Relaxed surfaces of InSbO4 (P-421m)

Miller indices refer to the conventional cell with roughly a = 4.7 Å, c = 6.5 Å. A slab's termination, or an adsorbate's site, needn't be the most stable one. Unless it was free, the lattice is the bulk crystal's, which may come from another functional.

A (110) slab (8 In, 32 O and 8 Sb atoms), relaxed in r2SCAN+rVV10:
48
Lattice="6.4602 0 0 0 6.709 0 0 0 27.0802" pbc="T T F"
O 0.997 5.032 7.053
O 3.93 5.032 7.11
In 5.697 5.032 8.169
Sb 2.455 5.032 8.292
O 2.535 0.423 8.364
O 5.513 0.439 8.441
O 2.535 2.931 8.364
O 5.513 2.916 8.441
In 0.788 1.677 8.637
Sb 4.03 1.677 8.711
O 0.957 5.032 9.624
O 3.915 5.032 9.783
O 3.934 1.677 10.631
O 0.937 1.677 10.696
In 0.778 5.032 11.694
Sb 4.013 5.032 11.747
O 2.517 3.678 11.844
O 5.504 3.757 11.843
O 5.504 6.307 11.843
O 2.517 6.385 11.844
Sb 2.416 1.677 11.986
In 5.675 1.677 12.044
O 0.948 1.677 13.257
O 3.913 1.677 13.286
O 0.948 5.032 13.823
O 3.913 5.032 13.795
In 5.675 5.032 15.037
Sb 2.416 5.032 15.094
O 2.517 0.324 15.236
O 5.504 0.402 15.237
O 2.517 3.031 15.236
O 5.504 2.952 15.237
Sb 4.013 1.677 15.333
In 0.778 1.677 15.386
O 0.937 5.032 16.385
O 3.934 5.032 16.45
O 3.915 1.677 17.297
O 0.957 1.677 17.456
In 0.788 5.032 18.443
Sb 4.03 5.032 18.369
O 5.513 3.793 18.639
O 5.513 6.27 18.639
O 2.535 3.778 18.717
O 2.535 6.286 18.717
Sb 2.455 1.677 18.788
In 5.697 1.677 18.911
O 0.997 1.677 20.027
O 3.93 1.677 19.97

A (100) slab (6 In, 24 O and 6 Sb atoms), relaxed in r2SCAN+rVV10:
36
Lattice="4.744 0 0 0 6.4602 0 0 0 28.0927" pbc="T T F"
O 2.941 2.554 7.012
O 3.245 5.469 7.128
In 2.494 0.772 8
Sb 2.472 4.027 8.137
O 1.391 5.524 8.876
O 1.321 2.533 8.982
O 3.821 0.954 9.616
O 3.777 3.929 9.599
Sb 0.034 2.427 10.489
In 0.046 5.68 10.479
O 0.94 0.942 11.375
O 1.009 3.931 11.403
O 3.375 2.526 11.936
O 3.324 5.506 11.975
In 2.413 0.783 12.86
Sb 2.41 4.02 12.858
O 1.5 5.508 13.739
O 1.445 2.53 13.786
O 3.817 3.93 14.307
O 3.872 0.952 14.354
Sb 0.038 2.44 15.234
In 0.041 5.677 15.233
O 0.952 0.954 16.118
O 1.003 3.934 16.156
O 3.381 2.529 16.69
O 3.312 5.518 16.718
In 2.418 0.78 17.614
Sb 2.406 4.033 17.603
O 1.405 2.531 18.493
O 1.449 5.507 18.477
O 3.693 3.928 19.11
O 3.763 0.937 19.216
Sb 0.1 2.433 19.956
In 0.122 5.688 20.093
O 0.873 0.992 20.964
O 0.569 3.906 21.08

A (110) slab (12 In, 48 O and 12 Sb atoms), relaxed in r2SCAN+rVV10 with the first 24 atoms held:
72
Lattice="6.4602 0 0 0 6.709 0 0 0 33.7892" pbc="T T F"
O 3.93 5.032 13.879
O 0.952 5.032 13.95
O 2.531 0.339 15.217
O 5.508 0.41 15.217
In 0.786 1.677 15.217
Sb 4.02 1.677 15.217
O 5.508 2.944 15.217
O 2.531 3.016 15.217
Sb 2.441 5.032 15.217
In 5.675 5.032 15.217
O 0.952 5.032 16.484
O 3.93 5.032 16.556
O 3.93 1.677 17.233
O 0.952 1.677 17.305
Sb 2.441 1.677 18.572
In 5.675 1.677 18.572
O 2.531 3.693 18.572
O 5.508 3.765 18.572
In 0.786 5.032 18.572
Sb 4.02 5.032 18.572
O 5.508 6.299 18.572
O 2.531 6.37 18.572
O 0.952 1.677 19.839
O 3.93 1.677 19.91
O 0.997 5.032 7.123
O 3.94 5.032 7.175
O 2.543 0.424 8.347
O 2.543 2.931 8.347
In 5.702 5.032 8.253
O 5.523 0.443 8.416
O 5.523 2.912 8.416
Sb 2.461 5.032 8.355
In 0.798 1.677 8.571
Sb 4.038 1.677 8.662
O 0.973 5.032 9.703
O 3.928 5.032 9.845
O 0.961 1.677 10.627
O 3.944 1.677 10.583
In 0.793 5.032 11.804
Sb 4.028 5.032 11.827
Sb 2.432 1.677 11.919
In 5.687 1.677 11.944
O 2.529 3.676 11.875
O 5.519 3.756 11.873
O 5.519 6.308 11.873
O 2.529 6.387 11.875
O 0.951 1.677 13.159
O 3.93 1.677 13.216
O 0.951 5.032 20.631
O 3.93 5.032 20.574
In 5.687 5.032 21.846
O 2.529 0.322 21.914
O 5.519 0.401 21.916
O 2.529 3.033 21.914
O 5.519 2.953 21.916
Sb 2.432 5.032 21.871
In 0.793 1.677 21.985
Sb 4.028 1.677 21.962
O 0.961 5.032 23.162
O 3.944 5.032 23.206
O 3.928 1.677 23.944
O 0.973 1.677 24.086
Sb 4.038 5.032 25.127
In 0.798 5.032 25.218
Sb 2.461 1.677 25.434
O 2.543 3.778 25.443
O 5.523 3.797 25.373
O 2.543 6.285 25.443
O 5.523 6.266 25.373
In 5.702 1.677 25.536
O 3.94 1.677 26.614
O 0.997 1.677 26.666
